Relaxed structures: Pm-3m FeCo(110) on Fm-3m MgO(100)

3 cells of FeCo(110) on 4 of MgO(100), with [001] along [011]; the film is strained by +4.6% and −1.4% in the plane and −1.8% along its normal. The learned potential PET-MAD placed the film on the substrate, for up to three pairs of terminations. DFT then relaxed up to 6 Å on each side of the interface, with the rest of the substrate held and the rest of the film rigid, and the same atoms of each slab alone.

The interface (18 Co, 18 Fe, 36 Mg and 36 O atoms), relaxed in r2SCAN+rVV10:
108
Lattice="2.9591 0 0 0 11.8363 0 0 0 43.2" pbc="T T F"
Mg 2.956 0 7.045
O 1.477 1.479 7.029
Mg 2.956 2.959 7.045
O 1.477 4.438 7.029
Mg 2.956 5.918 7.045
O 1.477 7.397 7.029
Mg 2.956 8.877 7.045
O 1.477 10.357 7.029
Mg 1.477 1.479 9.133
Mg 1.477 4.439 9.133
Mg 1.477 7.397 9.133
Mg 1.477 10.357 9.133
O 2.956 0 9.152
O 2.956 2.959 9.152
O 2.956 5.918 9.152
O 2.956 8.877 9.152
Mg 2.957 0 11.228
O 1.478 1.479 11.245
Mg 2.957 2.959 11.228
O 1.478 4.438 11.245
Mg 2.957 5.918 11.228
O 1.478 7.397 11.245
Mg 2.957 8.877 11.228
O 1.478 10.356 11.245
O 0 0 13.328
Mg 1.48 1.48 13.328
O 0 2.959 13.328
Mg 1.48 4.439 13.328
O 0 5.918 13.328
Mg 1.48 7.398 13.328
O 0 8.877 13.328
Mg 1.48 10.357 13.328
Mg 0 0 15.42
O 1.48 1.48 15.42
Mg 0 2.959 15.42
O 1.48 4.439 15.42
Mg 0 5.918 15.42
O 1.48 7.398 15.42
Mg 0 8.877 15.42
O 1.48 10.357 15.42
O 0 0 17.513
Mg 1.48 1.48 17.513
O 0 2.959 17.513
Mg 1.48 4.439 17.513
O 0 5.918 17.513
Mg 1.48 7.398 17.513
O 0 8.877 17.513
Mg 1.48 10.357 17.513
Mg 0 0.01 19.616
O 1.48 1.492 19.631
Mg 0 2.959 19.633
O 1.48 4.427 19.631
Mg 0 5.909 19.616
O 1.48 7.387 19.596
Mg 0 8.878 19.596
O 1.48 10.369 19.597
O 0 0.017 21.718
O 0 5.903 21.715
Mg 1.48 7.405 21.68
O 0 8.878 21.651
Mg 1.48 10.351 21.681
Mg 1.48 1.48 21.755
O 0 2.959 21.8
Mg 1.48 4.441 21.754
O 1.48 7.432 23.732
O 1.48 10.323 23.735
Mg 0 5.987 23.813
Mg 0 8.877 23.759
Mg 0 11.768 23.816
O 1.48 1.43 23.922
Mg 0 2.963 23.946
O 1.48 4.492 23.916
Fe 1.479 1.113 26.143
Fe 1.479 4.822 26.148
Fe 1.479 8.888 26.384
Co 2.959 6.867 26.494
Co 2.959 10.906 26.496
Co 2.959 2.968 26.642
Co 2.959 0.988 28.336
Co 2.959 4.949 28.335
Fe 1.479 6.891 28.303
Co 2.959 8.887 28.344
Fe 1.479 10.883 28.305
Fe 1.479 2.968 28.398
Fe 1.479 0.989 30.281
Co 2.959 2.969 30.334
Fe 1.479 4.949 30.281
Co 2.959 6.918 30.304
Fe 1.479 8.887 30.29
Co 2.959 10.856 30.305
Co 2.958 0.997 32.257
Fe 1.479 2.969 32.257
Co 2.958 4.942 32.257
Fe 1.479 6.915 32.257
Co 2.958 8.887 32.257
Fe 1.479 10.86 32.257
Fe 1.479 0.997 34.22
Co 2.958 2.969 34.22
Fe 1.479 4.942 34.22
Co 2.958 6.915 34.22
Fe 1.479 8.887 34.22
Co 2.958 10.86 34.22
Co 2.958 0.997 36.184
Fe 1.479 2.969 36.184
Co 2.958 4.942 36.184
Fe 1.479 6.915 36.184
Co 2.958 8.887 36.184
Fe 1.479 10.86 36.184

The strained slab of Pm-3m FeCo(110) alone (18 Co and 18 Fe atoms), relaxed in r2SCAN+rVV10:
36
Lattice="2.9591 0 0 0 11.8363 0 0 0 23.04" pbc="T T F"
Fe 1.479 1.002 6.598
Fe 1.479 4.947 6.598
Fe 1.479 8.892 6.598
Co 2.958 2.975 6.693
Co 2.958 6.92 6.693
Co 2.958 10.865 6.693
Co 2.958 1.002 8.577
Fe 1.479 2.975 8.554
Co 2.958 4.947 8.577
Fe 1.479 6.92 8.554
Co 2.958 8.893 8.577
Fe 1.479 10.866 8.554
Fe 1.479 1.001 10.537
Co 2.958 2.974 10.542
Fe 1.479 4.946 10.537
Co 2.958 6.919 10.542
Fe 1.479 8.892 10.537
Co 2.958 10.865 10.542
Co 2.958 1.001 12.502
Fe 1.479 2.974 12.502
Co 2.958 4.947 12.502
Fe 1.479 6.919 12.502
Co 2.958 8.892 12.502
Fe 1.479 10.865 12.502
Fe 1.479 1.001 14.465
Co 2.958 2.974 14.465
Fe 1.479 4.947 14.465
Co 2.958 6.919 14.465
Fe 1.479 8.892 14.465
Co 2.958 10.865 14.465
Co 2.958 1.001 16.429
Fe 1.479 2.974 16.429
Co 2.958 4.947 16.429
Fe 1.479 6.919 16.429
Co 2.958 8.892 16.429
Fe 1.479 10.865 16.429
